Relaxed structures from a DFT study of these cases:
- the reaction Mo(CO)6 → Mo(CO)5* + CO at a full inhibitor layer of trimethoxy(propyl)silane (bound by Si(nPr)(OMe)3 + H* → SiC5H13O2* + CH4O; 2.8 per nm²), less one molecule per cell, on amorphous SiO2 with 4.1 OH per nm²
- Mo(CO)6 adsorbed on a full inhibitor layer of trimethoxy(propyl)silane (bound by Si(nPr)(OMe)3 + H* → SiC5H13O2* + CH4O; 2.8 per nm²), less one molecule per cell, on amorphous SiO2 with 4.1 OH per nm²
- the reaction [C5H13O2Si]* + Mo(CO)6 → [C5H13O2Si]Mo(CO)5* + CO at a full inhibitor layer of trimethoxy(propyl)silane (bound by Si(nPr)(OMe)3 + H* → SiC5H13O2* + CH4O; 2.8 per nm²), less one molecule per cell, on amorphous SiO2 with 4.1 OH per nm²
- Mo(CO)6 adsorbed on a full inhibitor layer of trimethoxy(propyl)silane (bound by Si(nPr)(OMe)3 + H* → SiC5H13O2* + CH4O; 2.8 per nm²) on amorphous SiO2 with 4.1 OH per nm²
- the reaction [C5H13O2Si]* + Mo(CO)6 → [C5H13O2Si]Mo(CO)5* + CO at a full inhibitor layer of trimethoxy(propyl)silane (bound by Si(nPr)(OMe)3 + H* → SiC5H13O2* + CH4O; 2.8 per nm²) on amorphous SiO2 with 4.1 OH per nm²
- the reaction Mo(CO)6 → Mo(CO)5* + CO at a full inhibitor layer of trimethoxy(propyl)silane (bound by Si(nPr)(OMe)3 + H* → SiC5H13O2* + CH4O; 2.8 per nm²) on amorphous SiO2 with 4.1 OH per nm²

They can include metastable forms and reference structures, such as a clean host or a free molecule. Learned potentials proposed many of the starting structures, and made any amorphous part.

A slab (C21H48MoO72Si32), relaxed in r2SCAN+rVV10 with the first 34 atoms held:
174
Lattice="12.0481 0 0 -0.1842 12.0409 0 0 0 32.5" pbc="T T F"
H 6.495 8.504 6
H 1.397 2.37 6.221
H 5.891 4.253 6.189
H 11.44 11.547 6.236
O 0.269 11.591 6.618
O 0.771 2.226 6.933
O 8.161 3.645 7.092
H 10.633 4.226 7.212
Si 6.606 3.958 7.436
Si 6.571 8.685 7.449
Si 0.771 0.764 7.654
O 7.192 10.182 7.744
H 2.94 4.14 7.884
Si 9.444 3.98 8.027
O 5.941 2.668 8.148
O 7.549 7.546 8.092
O 5.076 8.57 8.086
O 2.237 0.405 8.21
O 6.488 5.182 8.481
O 9.145 0.083 8.704
O 11.695 0.874 8.784
O 9.067 5.368 8.81
O 3.884 10.753 8.875
O 9.703 2.679 8.951
Si 7.654 6.183 8.968
Si 7.948 10.878 9.001
Si 3.326 0.06 9.347
Si 10.2 1.178 9.301
Si 4.285 9.267 9.312
O 8.806 9.659 9.647
O 2.968 8.441 9.835
O 6.863 11.426 10.101
O 5.329 9.28 10.562
O 2.308 11.819 10.685
Si 3.027 4.305 9.332
O 3.045 5.898 9.485
O 4.477 1.159 9.663
Si 5.369 2.508 9.663
O 4.388 3.737 9.995
O 1.804 3.618 10.148
O 7.311 6.46 10.521
Si 2.855 7.03 10.593
O 6.565 2.619 10.77
O 10.354 1.083 10.899
Si 9.204 9.469 11.211
O 1.413 6.783 11.298
O 10.68 10.029 11.46
O 11.747 3.271 11.557
O 4.123 7.063 11.618
Si 1.318 3.331 11.668
O 9.028 7.954 11.72
Si 7.117 11.466 11.722
O 9.074 3.15 11.844
Si 10.501 2.32 11.929
Si 4.978 8.423 11.932
O 7.981 0.844 12.022
Si 7.61 2.405 11.987
Si 7.673 7.092 11.961
Si 1.994 0.311 12.119
O 8.173 10.329 12.099
O 1.98 1.942 12.204
O 0.305 11.851 12.322
O 6.417 7.978 12.516
O 1.733 4.578 12.649
Si 1.192 6.119 12.771
Si 11.421 10.622 12.766
O 5.926 11.313 12.814
O 4.022 9.303 12.891
O 7.973 5.963 13.054
O 2.746 11.646 13.225
O 0.277 9.376 13.26
O 10.778 1.8 13.417
O 11.742 6.085 13.394
O 7.062 2.751 13.466
H 9.347 3.868 13.554
O 1.945 7.203 13.737
O 10.367 11.243 13.844
Si 3.338 10.331 13.951
Si 1.131 8.513 14.326
Si 10.3 0.688 14.495
O 9.343 4.216 14.457
Si 8.608 5.659 14.515
Si 5.927 11.32 14.465
H 4.412 7.455 14.7
O 8.762 1.054 14.823
Si 7.385 1.925 14.858
Si 11.315 6.505 14.933
O 9.726 6.776 14.904
O 2.268 9.52 14.863
O 6.25 0.781 15.01
O 4.474 10.823 14.966
O 6.99 10.29 15.111
H 3.26 1.813 15.153
H 1.658 2.586 15.229
O 0.059 7.878 15.354
C 2.342 1.895 15.736
O 7.476 5.556 15.664
C 4.724 7.516 15.742
H 9.717 9.757 15.716
O 11.161 0.812 15.84
H 6.962 6.387 15.829
O 6.124 7.792 15.814
O 1.776 0.599 15.859
H 7.258 3.868 15.979
O 11.773 5.359 15.971
O 7.239 2.901 16.118
H 4.536 6.555 16.219
H 4.141 8.288 16.246
Si 6.824 9.194 16.331
Si 0.406 0.282 16.69
H 2.588 2.306 16.721
C 9.472 9.474 16.739
O 8.287 8.678 16.773
O 0.095 10.699 16.759
H 9.737 3.038 16.895
O 4.644 4.136 16.911
H 10.284 8.873 17.138
H 9.357 10.38 17.345
H 2.19 7.052 17.426
H 1.905 9.905 17.411
H 1.984 4.453 17.492
H 9.096 4.575 17.514
H 4.894 10.247 17.455
Si 11.81 5.326 17.614
H 0.452 8.91 17.67
C 0.846 9.925 17.688
C 4.938 3.523 17.828
C 9.69 3.691 17.766
C 5.873 9.873 17.767
O 11.07 6.717 18.048
O 7.784 0.832 18.122
H 6.425 10.748 18.126
O 11.005 4.039 18.192
C 1.508 5.141 18.2
H 0.408 2.151 18.253
H 3.396 6.183 18.347
C 2.329 6.432 18.32
C 0.339 1.063 18.363
O 3.558 0.076 18.525
H 10.237 0.979 18.472
C 6.956 1.463 18.589
H 9.201 3.165 18.586
H 5.088 8.034 18.596
H 9.204 7.236 18.727
H 0.755 10.324 18.703
C 4.206 0.938 18.902
C 5.725 8.866 18.916
H 1.204 0.755 18.959
C 11.088 0.725 19.107
C 10.163 6.9 19.128
H 6.7 8.426 19.149
H 1.491 4.621 19.164
H 10.842 11.683 19.268
Mo 5.423 2.466 19.525
C 1.981 7.237 19.565
H 0.924 7.509 19.576
H 2.566 8.158 19.62
H 10.015 5.975 19.691
H 10.555 7.665 19.803
C 6.686 4.004 20.043
H 4.16 9.936 19.97
C 5.141 9.501 20.172
H 11.002 2.531 20.291
O 7.38 4.872 20.307
C 10.966 1.45 20.441
C 3.884 3.355 20.548
H 2.186 6.656 20.467
H 5.789 10.303 20.535
H 10.029 1.203 20.948
H 5.027 8.773 20.978
H 11.786 1.18 21.111
C 5.895 1.448 21.242
O 3.04 3.834 21.152
O 6.16 0.883 22.199

A slab (C15H48O66Si32), relaxed in r2SCAN+rVV10 with the first 34 atoms held:
161
Lattice="12.0481 0 0 -0.1842 12.0409 0 0 0 30" pbc="T T F"
H 6.495 8.504 6
H 1.397 2.37 6.221
H 5.891 4.253 6.189
H 11.44 11.547 6.235
O 0.269 11.591 6.618
O 0.771 2.226 6.933
O 8.161 3.645 7.092
H 10.633 4.226 7.212
Si 6.606 3.958 7.436
Si 6.571 8.685 7.449
Si 0.771 0.764 7.654
O 7.192 10.182 7.744
H 2.94 4.14 7.884
Si 9.444 3.98 8.027
O 5.941 2.668 8.148
O 7.549 7.546 8.092
O 5.076 8.57 8.086
O 2.237 0.405 8.21
O 6.488 5.182 8.481
O 9.145 0.083 8.704
O 11.695 0.874 8.784
O 9.067 5.368 8.81
O 3.884 10.753 8.875
O 9.703 2.679 8.951
Si 7.654 6.183 8.968
Si 7.948 10.878 9.001
Si 3.326 0.06 9.346
Si 10.2 1.178 9.301
Si 4.285 9.267 9.312
O 8.806 9.659 9.647
O 2.968 8.441 9.835
O 6.863 11.426 10.101
O 5.329 9.28 10.562
O 2.308 11.819 10.685
Si 3.023 4.304 9.332
O 3.03 5.897 9.484
O 4.475 1.161 9.662
Si 5.368 2.51 9.664
O 4.387 3.74 9.993
O 1.803 3.613 10.148
O 7.312 6.459 10.523
Si 2.85 7.029 10.592
O 6.558 2.617 10.779
O 10.346 1.085 10.901
Si 9.203 9.471 11.213
O 1.409 6.788 11.305
O 10.677 10.032 11.471
O 11.741 3.272 11.552
O 4.125 7.054 11.609
Si 1.312 3.329 11.667
O 9.025 7.955 11.722
Si 7.115 11.465 11.719
O 9.063 3.153 11.846
Si 10.491 2.327 11.926
Si 4.975 8.417 11.925
O 7.969 0.844 12.039
Si 7.601 2.407 12
Si 7.672 7.091 11.964
Si 1.995 0.308 12.121
O 8.174 10.332 12.099
O 1.976 1.94 12.203
O 0.306 11.851 12.329
O 6.412 7.974 12.52
O 1.724 4.577 12.649
Si 1.186 6.118 12.776
Si 11.416 10.629 12.778
O 5.91 11.293 12.791
O 4.006 9.29 12.878
O 7.971 5.966 13.062
O 2.753 11.64 13.22
O 0.266 9.381 13.277
O 10.771 1.816 13.416
O 11.737 6.084 13.404
O 7.058 2.757 13.481
H 9.333 3.864 13.588
O 1.94 7.199 13.745
Si 3.341 10.322 13.945
O 10.366 11.262 13.854
Si 1.128 8.511 14.333
Si 5.934 11.298 14.44
Si 10.3 0.711 14.503
O 9.309 4.214 14.489
Si 8.59 5.667 14.532
H 4.605 7.685 14.73
O 8.768 1.081 14.854
H 3.172 1.916 14.876
Si 7.369 1.925 14.876
Si 11.307 6.506 14.943
O 9.718 6.778 14.915
O 2.271 9.515 14.862
O 6.257 0.755 14.982
O 4.489 10.792 14.956
O 7.015 10.267 15.06
H 1.626 2.705 15.264
O 0.056 7.877 15.363
C 2.368 1.976 15.609
O 1.8 0.678 15.745
O 7.457 5.585 15.68
O 11.176 0.844 15.84
C 4.809 7.599 15.796
H 9.777 9.858 15.772
H 7.021 6.436 15.932
O 11.764 5.357 15.982
H 7.222 3.833 16.052
H 4.592 6.579 16.111
O 6.184 7.861 16.064
O 7.167 2.866 16.154
H 4.16 8.287 16.341
Si 6.89 9.316 16.399
Si 0.469 0.346 16.629
H 2.79 2.315 16.56
O 0.177 10.762 16.717
C 9.552 9.585 16.802
H 9.699 3.001 16.903
O 8.35 8.822 16.874
H 2.302 6.82 17.169
H 10.359 8.963 17.179
H 2.008 10.022 17.378
H 9.48 10.494 17.409
H 9.05 4.54 17.506
H 4.884 10.159 17.511
Si 11.754 5.317 17.623
H 0.591 8.97 17.591
C 0.945 9.999 17.639
C 5.955 10.184 17.746
C 9.643 3.66 17.768
H 1.954 4.401 17.786
H 6.215 11.25 17.752
O 10.986 6.706 18.019
H 0.554 2.215 18.185
O 10.959 4.022 18.192
C 2.226 6.507 18.217
C 0.501 1.128 18.302
C 1.421 5.207 18.305
H 4.194 5.596 18.337
H 10.415 1.056 18.589
H 9.15 3.139 18.59
H 1.677 7.306 18.725
H 4.178 7.316 18.737
H 0.82 10.371 18.662
H 1.418 0.832 18.827
C 3.616 6.384 18.826
H 9.339 7.501 18.928
C 11.315 0.787 19.149
H 6.108 8.483 19.081
C 6.205 9.573 19.131
C 10.237 6.946 19.201
H 11.073 11.744 19.305
H 1.347 4.886 19.351
H 7.242 9.761 19.425
H 9.946 6.011 19.689
H 3.552 6.132 19.887
H 10.828 7.541 19.904
H 4.217 9.89 19.929
C 5.255 10.118 20.189
H 11.333 2.583 20.343
H 5.34 11.204 20.267
C 11.313 1.502 20.493
H 0.144 1.228 21.082
H 10.427 1.254 21.081
H 5.454 9.691 21.173

A slab (C21H48MoO72Si32), relaxed in r2SCAN+rVV10 with the first 34 atoms held:
174
Lattice="12.0481 0 0 -0.1842 12.0409 0 0 0 32.5" pbc="T T F"
H 6.495 8.504 6
H 1.397 2.37 6.221
H 5.891 4.253 6.189
H 11.44 11.547 6.236
O 0.269 11.591 6.618
O 0.771 2.226 6.933
O 8.161 3.645 7.092
H 10.633 4.226 7.212
Si 6.606 3.958 7.436
Si 6.571 8.685 7.449
Si 0.771 0.764 7.654
O 7.192 10.182 7.744
H 2.94 4.14 7.884
Si 9.444 3.98 8.027
O 5.941 2.668 8.148
O 7.549 7.546 8.092
O 5.076 8.57 8.086
O 2.237 0.405 8.21
O 6.488 5.182 8.481
O 9.145 0.083 8.704
O 11.695 0.874 8.784
O 9.067 5.368 8.81
O 3.884 10.753 8.875
O 9.703 2.679 8.951
Si 7.654 6.183 8.968
Si 7.948 10.878 9.001
Si 3.326 0.06 9.347
Si 10.2 1.178 9.301
Si 4.285 9.267 9.312
O 8.806 9.659 9.647
O 2.968 8.441 9.835
O 6.863 11.426 10.101
O 5.329 9.28 10.562
O 2.308 11.819 10.685
Si 3.02 4.304 9.33
O 3.032 5.898 9.474
O 4.476 1.16 9.662
Si 5.363 2.512 9.658
O 4.382 3.739 9.994
O 1.799 3.611 10.143
O 7.319 6.459 10.521
Si 2.854 7.026 10.587
O 6.569 2.628 10.751
O 10.351 1.09 10.903
Si 9.205 9.483 11.216
O 1.415 6.775 11.299
O 10.672 10.057 11.485
O 11.757 3.264 11.577
O 4.134 7.046 11.598
Si 1.331 3.324 11.669
O 9.036 7.965 11.719
Si 7.113 11.477 11.717
O 9.073 3.164 11.84
Si 10.497 2.328 11.932
Si 4.987 8.405 11.926
O 7.966 0.861 12.034
Si 7.608 2.425 11.969
Si 7.688 7.092 11.957
Si 2.004 0.301 12.13
O 8.165 10.34 12.098
O 1.997 1.934 12.196
O 0.312 11.857 12.355
O 6.426 7.966 12.514
O 1.759 4.573 12.641
Si 1.211 6.111 12.777
Si 11.404 10.646 12.802
O 5.907 11.326 12.791
O 4.032 9.271 12.894
O 8.005 5.957 13.042
O 2.776 11.625 13.213
O 0.239 9.39 13.31
O 10.739 1.829 13.436
O 7.026 2.795 13.436
O 11.77 6.047 13.422
H 9.377 3.84 13.655
O 1.951 7.219 13.723
Si 3.359 10.309 13.946
O 10.336 11.284 13.863
Si 1.134 8.514 14.335
Si 5.927 11.335 14.439
Si 10.241 0.724 14.514
O 9.246 4.189 14.545
Si 8.601 5.681 14.521
O 8.699 1.123 14.831
Si 7.31 1.956 14.815
H 2.819 2.329 14.81
H 1.112 2.821 14.926
O 9.75 6.761 14.891
O 2.281 9.516 14.859
O 6.183 0.816 14.965
Si 11.339 6.484 14.957
O 4.506 10.782 14.96
O 7.065 10.382 15.066
H 4.372 7.402 15.234
C 1.915 2.258 15.416
O 0.085 7.855 15.374
O 1.577 0.884 15.554
O 7.441 5.628 15.651
O 11.02 0.847 15.906
H 7.247 3.922 15.923
O 3.689 4.782 15.895
H 6.993 6.48 15.882
O 11.777 5.341 16.005
O 6.202 7.971 16.004
O 7.068 2.966 16.077
C 4.798 7.751 16.176
H 10.386 9.314 16.163
H 2.108 2.712 16.392
Si 6.994 9.371 16.372
H 4.285 8.662 16.484
Si 0.403 0.415 16.588
C 4.35 4.162 16.598
H 9.376 10.699 16.613
O 0.235 10.829 16.628
O 8.469 8.812 16.701
C 9.608 9.654 16.839
H 4.655 6.988 16.94
H 9.638 2.896 17.012
H 1.96 9.921 17.341
O 3.825 0.416 17.412
H 2.191 7.029 17.449
C 4.489 1.348 17.456
H 9.037 4.504 17.479
H 5.161 10.481 17.549
Si 11.681 5.336 17.649
H 0.425 9.071 17.633
C 0.907 10.047 17.607
C 9.612 3.635 17.814
C 6.2 10.24 17.797
Mo 5.536 3.061 17.851
O 10.785 6.672 17.939
H 9.978 9.595 17.866
H 6.693 11.211 17.935
H 1.934 4.599 18.025
H 0.544 2.251 18.182
O 10.936 3.996 18.185
C 0.494 1.161 18.273
C 6.41 4.777 18.528
C 1.283 5.355 18.477
C 1.974 6.722 18.48
H 10.411 1.07 18.616
H 0.845 10.506 18.598
H 9.121 3.207 18.689
H 1.424 0.855 18.767
H 3.974 6.016 18.932
H 9.143 7.443 18.877
H 1.282 7.473 18.874
H 5.895 8.414 18.923
O 6.814 5.745 18.994
C 11.329 0.803 19.146
C 6.761 1.956 19.059
C 10.078 6.948 19.141
C 6.255 9.433 19.101
C 4.275 3.24 19.328
C 3.248 6.737 19.312
H 3.717 7.724 19.312
H 11.097 11.759 19.294
H 7.297 9.325 19.418
H 1.128 5.019 19.509
H 9.847 6.031 19.692
O 7.42 1.335 19.763
H 10.67 7.606 19.784
H 4.39 10.176 19.916
O 3.533 3.325 20.21
C 5.437 10.075 20.214
H 3.038 6.463 20.348
H 11.368 2.588 20.359
H 5.81 11.075 20.445
C 11.358 1.505 20.498
H 0.206 1.233 21.06
H 10.486 1.244 21.101
H 5.47 9.481 21.13
O 10.204 8.782 24.142
C 10.382 9.077 25.214

A slab (C20H48MoO71Si32), relaxed in r2SCAN+rVV10 with the first 34 atoms held:
172
Lattice="12.0481 0 0 -0.1842 12.0409 0 0 0 32.5" pbc="T T F"
H 6.495 8.504 6
H 1.397 2.37 6.221
H 5.891 4.253 6.189
H 11.44 11.547 6.236
O 0.269 11.591 6.618
O 0.771 2.226 6.933
O 8.161 3.645 7.092
H 10.633 4.226 7.212
Si 6.606 3.958 7.436
Si 6.571 8.685 7.449
Si 0.771 0.764 7.654
O 7.192 10.182 7.744
H 2.94 4.14 7.884
Si 9.444 3.98 8.027
O 5.941 2.668 8.148
O 7.549 7.546 8.092
O 5.076 8.57 8.086
O 2.237 0.405 8.21
O 6.488 5.182 8.481
O 9.145 0.083 8.704
O 11.695 0.874 8.784
O 9.067 5.368 8.81
O 3.884 10.753 8.875
O 9.703 2.679 8.951
Si 7.654 6.183 8.968
Si 7.948 10.878 9.001
Si 3.326 0.06 9.347
Si 10.2 1.178 9.301
Si 4.285 9.267 9.312
O 8.806 9.659 9.647
O 2.968 8.441 9.835
O 6.863 11.426 10.101
O 5.329 9.28 10.562
O 2.308 11.819 10.685
Si 3.02 4.304 9.33
O 3.032 5.898 9.474
O 4.476 1.16 9.662
Si 5.362 2.512 9.658
O 4.382 3.739 9.994
O 1.799 3.611 10.143
O 7.319 6.459 10.521
Si 2.854 7.026 10.587
O 6.569 2.628 10.751
O 10.35 1.09 10.903
Si 9.204 9.483 11.216
O 1.415 6.775 11.299
O 10.672 10.057 11.485
O 11.757 3.265 11.576
O 4.134 7.046 11.598
Si 1.331 3.324 11.669
O 9.035 7.965 11.719
Si 7.112 11.477 11.717
O 9.072 3.164 11.84
Si 10.496 2.329 11.932
Si 4.986 8.405 11.926
O 7.966 0.861 12.034
Si 7.608 2.425 11.969
Si 7.688 7.092 11.957
Si 2.004 0.301 12.13
O 8.165 10.339 12.098
O 1.997 1.934 12.196
O 0.311 11.856 12.355
O 6.426 7.966 12.514
O 1.759 4.573 12.641
Si 1.211 6.111 12.776
Si 11.403 10.646 12.803
O 5.906 11.327 12.791
O 4.032 9.271 12.894
O 8.004 5.957 13.042
O 2.775 11.624 13.213
O 0.237 9.39 13.311
O 10.739 1.829 13.436
O 7.025 2.795 13.436
O 11.77 6.046 13.422
H 9.373 3.84 13.655
O 1.95 7.219 13.723
Si 3.358 10.308 13.946
O 10.336 11.285 13.863
Si 1.133 8.514 14.335
Si 5.926 11.335 14.439
Si 10.24 0.725 14.514
O 9.244 4.189 14.545
Si 8.6 5.682 14.521
O 8.699 1.124 14.831
Si 7.309 1.957 14.815
H 2.831 2.321 14.815
H 1.128 2.825 14.926
O 9.75 6.761 14.89
O 2.28 9.515 14.859
O 6.182 0.816 14.965
Si 11.338 6.483 14.956
O 4.506 10.782 14.96
O 7.064 10.382 15.065
H 4.37 7.402 15.237
C 1.925 2.256 15.417
O 0.086 7.854 15.374
O 1.577 0.884 15.552
O 7.44 5.629 15.651
O 11.02 0.848 15.906
H 7.246 3.922 15.923
O 3.689 4.782 15.889
H 6.992 6.481 15.881
O 11.775 5.339 16.005
O 6.201 7.971 16.004
O 7.065 2.966 16.077
C 4.797 7.751 16.178
H 10.388 9.308 16.168
H 2.117 2.706 16.395
Si 6.993 9.371 16.371
H 4.285 8.663 16.487
Si 0.403 0.417 16.587
C 4.348 4.164 16.595
H 9.377 10.697 16.604
O 0.235 10.831 16.627
O 8.468 8.812 16.7
C 9.607 9.654 16.838
H 4.655 6.988 16.942
H 9.633 2.892 17.017
H 1.96 9.922 17.34
O 3.825 0.415 17.413
C 4.489 1.348 17.455
H 9.033 4.502 17.481
H 2.184 7.031 17.45
H 5.161 10.484 17.545
Si 11.676 5.335 17.649
H 0.424 9.074 17.634
C 0.907 10.05 17.606
C 9.608 3.633 17.817
C 6.198 10.24 17.796
Mo 5.532 3.063 17.851
O 10.777 6.67 17.936
H 9.972 9.601 17.867
H 6.694 11.21 17.936
H 1.929 4.601 18.031
H 0.54 2.253 18.181
O 10.933 3.995 18.186
C 0.495 1.163 18.272
C 6.406 4.78 18.526
C 1.276 5.358 18.48
C 1.966 6.725 18.481
H 10.412 1.069 18.618
H 0.846 10.509 18.598
H 9.118 3.207 18.693
H 1.426 0.86 18.764
H 3.967 6.022 18.935
H 9.141 7.444 18.882
H 1.273 7.476 18.873
H 5.889 8.413 18.919
O 6.81 5.748 18.992
C 11.332 0.801 19.146
C 6.756 1.959 19.06
C 10.081 6.954 19.141
C 6.247 9.432 19.099
C 4.269 3.242 19.326
C 3.24 6.743 19.314
H 3.707 7.73 19.313
H 11.101 11.756 19.29
H 7.288 9.324 19.42
H 1.12 5.024 19.513
H 9.858 6.042 19.703
O 7.414 1.337 19.764
H 10.676 7.621 19.772
H 4.378 10.173 19.906
O 3.526 3.327 20.207
C 5.424 10.073 20.209
H 3.029 6.469 20.35
H 11.367 2.58 20.367
H 5.795 11.073 20.441
C 11.363 1.496 20.501
H 0.215 1.226 21.058
H 10.495 1.228 21.107
H 5.453 9.479 21.125

A slab (C15H48O66Si32), relaxed in r2SCAN+rVV10 with the first 34 atoms held:
161
Lattice="12.0481 0 0 -0.1842 12.0409 0 0 0 30" pbc="T T F"
H 6.495 8.504 6
H 1.397 2.37 6.221
H 5.891 4.253 6.189
H 11.44 11.547 6.235
O 0.269 11.591 6.618
O 0.771 2.226 6.933
O 8.161 3.645 7.092
H 10.633 4.226 7.212
Si 6.606 3.958 7.436
Si 6.571 8.685 7.449
Si 0.771 0.764 7.654
O 7.192 10.182 7.744
H 2.94 4.14 7.884
Si 9.444 3.98 8.027
O 5.941 2.668 8.148
O 7.549 7.546 8.092
O 5.076 8.57 8.086
O 2.237 0.405 8.21
O 6.488 5.182 8.481
O 9.145 0.083 8.704
O 11.695 0.874 8.784
O 9.067 5.368 8.81
O 3.884 10.753 8.875
O 9.703 2.679 8.951
Si 7.654 6.183 8.968
Si 7.948 10.878 9.001
Si 3.326 0.06 9.346
Si 10.2 1.178 9.301
Si 4.285 9.267 9.312
O 8.806 9.659 9.647
O 2.968 8.441 9.835
O 6.863 11.426 10.101
O 5.329 9.28 10.562
O 2.308 11.819 10.685
Si 3.019 4.302 9.329
O 3.033 5.896 9.476
O 4.475 1.16 9.663
Si 5.364 2.512 9.661
O 4.38 3.737 9.994
O 1.793 3.607 10.132
O 7.316 6.455 10.525
Si 2.848 7.026 10.585
O 6.561 2.63 10.762
O 10.344 1.087 10.901
Si 9.198 9.478 11.217
O 1.403 6.778 11.287
O 10.672 10.028 11.5
O 11.746 3.265 11.565
O 4.121 7.052 11.605
Si 1.318 3.323 11.656
O 9.021 7.962 11.724
Si 7.11 11.478 11.72
O 9.067 3.163 11.835
Si 10.488 2.325 11.931
Si 4.974 8.412 11.922
O 7.958 0.862 12.035
Si 7.599 2.427 11.986
Si 7.673 7.092 11.965
Si 1.974 0.302 12.115
O 8.167 10.343 12.1
O 1.979 1.932 12.19
O 0.282 11.857 12.327
O 6.41 7.972 12.517
O 1.752 4.57 12.628
Si 1.2 6.106 12.76
Si 11.397 10.64 12.81
O 5.904 11.312 12.79
O 4.013 9.298 12.87
O 7.982 5.979 13.072
O 2.693 11.624 13.245
O 0.25 9.401 13.334
O 10.746 1.818 13.427
O 11.763 6.046 13.411
O 7.049 2.813 13.452
H 9.293 3.865 13.57
O 1.95 7.202 13.711
Si 3.339 10.313 13.94
O 10.343 11.28 13.878
Si 1.142 8.494 14.337
Si 5.91 11.375 14.439
Si 10.248 0.727 14.521
O 9.272 4.199 14.477
Si 8.606 5.674 14.537
O 8.706 1.101 14.828
H 1.065 2.585 14.755
O 6.173 0.855 14.932
Si 7.329 1.985 14.855
O 9.768 6.744 14.922
H 5.157 8.243 14.859
O 2.3 9.48 14.867
O 4.468 10.844 14.939
Si 11.356 6.452 14.96
H 2.462 1.521 15.087
O 7.02 10.42 15.113
O 0.098 7.832 15.38
C 1.852 2.342 15.475
H 9.599 9.276 15.473
H 2.488 3.219 15.602
O 7.489 5.666 15.707
H 5.114 6.779 15.846
O 11.089 0.869 15.87
C 5.259 7.857 15.872
O 11.793 5.298 15.992
O 7.141 2.912 16.145
H 7.227 3.878 16.087
H 7.269 6.538 16.103
H 2.694 5.512 16.429
O 6.575 8.124 16.379
H 4.495 8.307 16.511
C 9.74 9.352 16.552
Si 7.045 9.704 16.607
O 1.29 2.014 16.739
O 0.789 11.385 16.69
H 9.658 3.498 16.759
H 10.505 10.103 16.752
H 10.066 8.391 16.943
Si 0.239 0.79 16.971
H 2.334 10.123 17.148
O 8.534 9.735 17.21
H 4.967 10.74 17.319
H 7.25 0.389 17.378
H 4.98 5.467 17.52
C 2.791 5.592 17.519
Si 11.937 5.282 17.643
C 1.862 11.016 17.554
H 2.614 11.81 17.616
H 4.156 3.918 17.691
H 2.784 6.665 17.741
H 4.933 1.12 17.841
C 9.657 3.829 17.797
C 5.945 10.602 17.79
H 9.008 4.704 17.899
H 0.437 8.45 17.857
C 4.113 4.975 17.965
H 1.703 3.814 18.07
O 10.981 4.115 18.232
C 1.606 4.898 18.201
O 11.372 6.73 18.155
C 6.516 11.973 18.206
H 9.588 11.966 18.317
H 9.258 3.027 18.42
H 1.495 10.799 18.563
C 5.62 0.903 18.663
C 11.661 0.91 18.698
C 0.067 7.82 18.67
H 5.769 9.981 18.675
H 11.285 1.925 18.851
H 10.817 10.902 18.942
H 6.05 1.852 18.987
H 7.253 11.822 18.998
C 10.405 11.912 19.043
H 4.219 5.036 19.051
H 1.653 5.067 19.284
H 0.912 7.479 19.276
H 11.454 8.416 19.301
H 0.467 0.813 19.381
H 5.039 0.487 19.491
C 10.03 0.05 20.448
H 9.567 1.034 20.559
H 9.091 11.335 20.677
H 10.637 12.014 21.198
